Relaxed point defects in BaSrTbBiO6 (F-43m)

Each is one defect in a periodic cell, named by the atoms that it adds and removes. Nearby atoms may have rearranged, and its site needn't be the most stable one. Unless it was free, the lattice is the bulk crystal's, which may come from another functional.

One interstitial O atom (Ba2Bi2O13Sr2Tb2), relaxed in r2SCAN with the lattice free:
21
Lattice="-4.2668 0.0914 4.2676 4.2936 0.0416 4.2942 -0.0498 8.7203 0.1332" pbc="T T T"
Sr 0.125 4.343 0.281
O -1.743 0.162 2.092
Bi -2.145 2.279 2.193
O 1.806 8.588 2.199
Tb 2.141 2.229 2.306
O 0.086 6.204 2.327
O -0.064 2.603 2.398
O 1.838 0.301 3.472
O -2.323 2.03 4.283
O 2.463 6.183 4.272
Sr -0.421 0.152 4.352
Ba 0.092 4.403 4.401
O -2.282 6.863 4.424
O 2.433 2.834 4.468
O -1.928 4.479 6.113
O 0.083 1.905 6.206
O -0.07 6.998 6.262
Bi -2.095 6.489 6.492
Tb 2.139 6.632 6.492
O 1.723 4.409 6.82
Ba 0.013 8.814 8.653

Na in place of one Sr atom (Ba6Bi6NaO36Sr5Tb6, charge +1), loosely relaxed in r2SCAN:
60
Lattice="8.577 4.2885 -4.2885 4.2885 -8.577 -4.2885 -4.2885 -4.2885 -8.577" pbc="T T T"
O 6.211 -8.514 -15.329
Bi 6.419 -6.405 -15.002
O 8.503 -6.633 -14.707
O 6.519 -4.316 -14.702
O 1.97 -10.98 -12.924
Ba 4.309 -8.616 -12.931
O 6.144 -6.631 -12.915
Sr 4.268 -4.087 -12.83
O 2.692 -6.174 -12.741
O 1.719 -8.428 -11.161
O 8.599 -6.465 -11.072
O 6.147 -4.183 -11.054
O 4.34 -1.942 -11.008
Bi 2.018 -6.393 -10.765
O 0.035 -5.935 -10.825
Tb 2.155 -10.619 -10.693
Tb 6.484 -6.31 -10.742
Tb 2.154 -2.137 -10.708
Bi 6.415 -2.097 -10.742
O 2.69 -4.418 -10.554
O 8.493 -2.348 -10.493
O 6.511 -0.002 -10.451
O 10.654 -4.36 -10.355
O -0.049 -2.458 -10.436
O 4.952 -7.953 -10.299
O 2.234 -6.811 -8.741
Sr 4.439 0.057 -8.657
Ba -0.009 -8.581 -8.589
O 6.223 -2.309 -8.636
Ba 8.52 -0.01 -8.565
O 2.407 -10.383 -8.496
O -1.88 -6.093 -8.528
O 6.811 -5.998 -8.517
Sr -0.233 -4.163 -8.519
Ba 4.34 -4.211 -8.476
Sr 8.626 -4.1 -8.529
O 2.552 -1.751 -8.484
Na 4.1 -8.584 -8.267
O 1.936 -4.275 -6.945
O 0.048 -2.174 -6.869
O 8.628 -2.07 -6.791
O 6.283 0.07 -6.776
Tb 2.141 -6.444 -6.482
Bi 6.425 -6.417 -6.455
O 4.337 -6.123 -6.506
Bi 2.095 -2.245 -6.471
Tb 6.444 -2.105 -6.393
Bi 6.416 2.148 -6.429
O 6.534 -4.325 -6.146
O 4.201 -2.3 -6.131
O 2.024 -0.018 -6.079
O 8.492 1.98 -6.109
Sr 4.266 -4.388 -4.468
O 2.017 -2.585 -4.397
Ba 4.245 -8.523 -4.291
Ba 4.143 0.126 -4.289
O 6.209 1.813 -4.341
O 2.416 -6.124 -4.244
O 1.857 0.11 -2.524
Tb 2.087 -2.097 -2.19

Na in place of one Sr atom (Ba6Bi6NaO36Sr5Tb6, charge -1), relaxed in r2SCAN:
60
Lattice="8.577 4.2885 -4.2885 4.2885 -8.577 -4.2885 -4.2885 -4.2885 -8.577" pbc="T T T"
O 8.518 -6.739 -15.293
O 6.029 -8.511 -15.076
Bi 6.431 -6.429 -15.026
O 2.525 -10.866 -12.928
Ba 4.296 -8.609 -12.865
O 6.82 -6.521 -12.943
O 10.311 -6.5 -12.811
Sr 4.273 -4.233 -12.783
O 6.029 -2.176 -12.819
O 4.21 -6.568 -11.168
O 1.748 -8.507 -10.874
O -1.742 -8.639 -10.831
O 2.486 -4.334 -10.792
O 6.045 -4.217 -10.85
Tb 2.174 -10.701 -10.71
Bi 2.14 -6.424 -10.737
Tb 6.403 -6.436 -10.715
Tb 2.149 -2.135 -10.714
Bi 6.435 -2.144 -10.734
O 8.644 -6.055 -10.356
O 0.063 -6.047 -10.339
O 4.373 -1.75 -10.319
O 2.489 -6.496 -8.67
O 6.832 -2.298 -8.653
Ba 0.017 -8.594 -8.62
Ba 4.281 -4.318 -8.613
O 6.215 -6.269 -8.52
Sr 8.529 -4.304 -8.472
Sr 0.02 -4.241 -8.497
O 1.749 -2.213 -8.517
O 10.331 -2.221 -8.533
Sr 4.279 0.099 -8.514
Na 4.176 -8.715 -8.315
O -0.061 -6.68 -6.777
O 4.222 -2.437 -6.743
O 8.499 1.78 -6.679
O 2.538 -0.063 -6.566
O 2.5 -8.664 -6.48
Tb 2.171 -6.461 -6.463
O -1.762 -4.353 -6.497
O 1.782 -4.241 -6.511
O 6.008 0.057 -6.531
Bi 6.426 -6.429 -6.432
O 6.82 -4.338 -6.408
Bi 2.136 -2.141 -6.43
Tb 6.431 -2.135 -6.435
Bi 6.423 2.134 -6.438
O 8.657 -1.73 -6.057
O 4.372 -6.026 -6.031
O 0.084 -1.792 -6.042
O 2.56 -2.278 -4.364
O 6.783 2.031 -4.35
Ba 0.022 -4.329 -4.328
Ba 4.258 0.002 -4.309
Sr 4.298 -4.189 -4.244
O 5.999 -2.145 -4.242
O 4.231 1.886 -2.424
O 1.779 0.073 -2.252
Tb 2.124 -2.125 -2.166
Ba 0.006 -0.013 -0.046

One interstitial H atom (Ba6Bi6HO36Sr6Tb6, charge +1), loosely relaxed in r2SCAN:
61
Lattice="8.577 4.2885 -4.2885 4.2885 -8.577 -4.2885 -4.2885 -4.2885 -8.577" pbc="T T T"
Bi 6.435 -6.414 -14.99
O 6.822 -8.482 -14.857
O 4.236 -10.496 -14.735
O 1.825 -10.668 -12.923
Ba 4.319 -8.533 -12.89
O 6.127 -6.354 -12.905
O 2.511 -6.397 -12.8
Sr 4.288 -4.4 -12.816
O 0.095 -6.774 -11.058
O 8.655 -6.818 -11.06
O 4.399 -2.528 -11.042
O 1.836 -4.338 -10.75
Tb 2.081 -10.728 -10.705
Bi 2.188 -6.441 -10.732
Tb 6.454 -6.415 -10.712
O 10.301 -4.279 -10.678
Tb 2.186 -2.124 -10.723
Bi 6.459 -2.049 -10.737
O -0.07 -10.299 -10.562
O 5.959 -8.676 -10.649
O 2.576 -8.522 -10.618
O 6.907 -4.132 -10.624
O 5.9 -0.018 -10.62
O 4.261 -6.064 -10.526
Sr 0.006 -4.404 -8.93
O 1.828 -6.312 -8.662
Ba 0 -8.509 -8.577
Sr 8.574 -4.36 -8.591
Ba 4.352 -4.251 -8.57
O 6.202 -2.023 -8.633
Sr 4.292 -0.096 -8.582
Sr 4.276 -8.667 -8.547
O -1.822 -6.275 -8.537
O 6.792 -6.274 -8.513
O 2.431 -2.077 -8.481
Ba 8.545 0.01 -8.333
O 4.36 -6.774 -6.791
O 0.069 -2.882 -6.765
O 8.665 -2.523 -6.762
H 0.091 -3.852 -6.567
Tb 2.136 -6.359 -6.446
Bi 6.426 -6.414 -6.439
Bi 2.241 -2.136 -6.4
Tb 6.452 -2.13 -6.41
Bi 6.414 2.198 -6.416
O -0.058 -5.695 -6.342
O 6.089 -4.326 -6.34
O 2.679 -4.172 -6.298
O 4.268 -1.69 -6.259
O 10.326 -0.043 -6.295
O 6.81 0.118 -6.215
O 1.756 -2.109 -4.369
Ba 4.27 -8.538 -4.282
Sr 4.326 -4.416 -4.281
Ba 4.352 0.099 -4.282
O 6.097 2.337 -4.332
O 2.427 -6.329 -4.219
O -1.834 -2.065 -4.217
Tb 2.134 -2.143 -2.156
O 2.478 0.076 -2.162
O -0.078 -1.752 -1.991

One interstitial H atom (Ba6Bi6HO36Sr6Tb6, charge -1), loosely relaxed in r2SCAN:
61
Lattice="8.577 4.2885 -4.2885 4.2885 -8.577 -4.2885 -4.2885 -4.2885 -8.577" pbc="T T T"
O 6.182 -8.517 -15.3
Bi 6.438 -6.43 -15.015
O 6.703 -4.346 -14.767
O 2.574 -11.034 -12.934
Ba 4.284 -8.592 -12.875
O 6.774 -6.757 -12.946
O 10.115 -6.34 -12.927
Ba 8.585 -4.28 -12.817
O 5.933 -2.063 -12.805
Sr 4.243 -4.453 -12.704
O -0.08 -10.855 -11.16
O 1.802 -8.501 -11.096
O 6.207 -4.257 -10.994
O 4.244 -6.646 -10.939
Tb 2.132 -10.704 -10.708
Bi 2.156 -6.469 -10.676
Tb 6.492 -6.453 -10.734
Tb 2.189 -2.182 -10.695
Bi 6.393 -2.167 -10.729
O 6.454 -0.073 -10.501
O 8.604 -6.331 -10.258
O 0.111 -6.142 -10.285
O 2.341 -4.406 -10.29
O 4.364 -1.967 -10.198
O 10.528 -4.212 -10.128
Sr 4.527 -8.4 -8.694
O 6.869 -2.543 -8.678
O 2.49 -6.913 -8.618
Ba 12.773 -4.291 -8.582
Ba 8.429 -0.159 -8.639
Sr 4.423 0.072 -8.589
O 6.121 -6.32 -8.501
Sr 8.602 -4.469 -8.505
Ba 4.343 -4.298 -8.513
Sr 0.151 -4.217 -8.537
O 1.769 -2.004 -8.471
O -0.123 -6.34 -6.887
O 6.173 -0.08 -6.848
O 1.926 -4.226 -6.679
O 4.234 -2.313 -6.715
Tb 2.11 -6.463 -6.422
Bi 6.457 -6.476 -6.401
Bi 2.159 -2.163 -6.411
Tb 6.439 -2.169 -6.422
Bi 6.43 2.136 -6.436
O 6.631 -4.396 -6.253
O 2.284 -0.08 -6.165
O 4.356 -6.267 -6.074
O 8.668 -1.88 -6.074
O 0.068 -1.911 -6.036
O 2.593 -2.431 -4.343
Ba 4.358 0.007 -4.322
O 1.93 -6.034 -4.209
Sr 4.127 -4.47 -4.22
O 6.333 -1.821 -4.186
O 6.883 1.631 -4.186
H 0.885 -2.165 -3.875
O 0.258 -2.085 -3.121
O 4.254 2.005 -2.482
O 1.932 0.044 -2.379
Tb 2.267 -2.148 -2.045
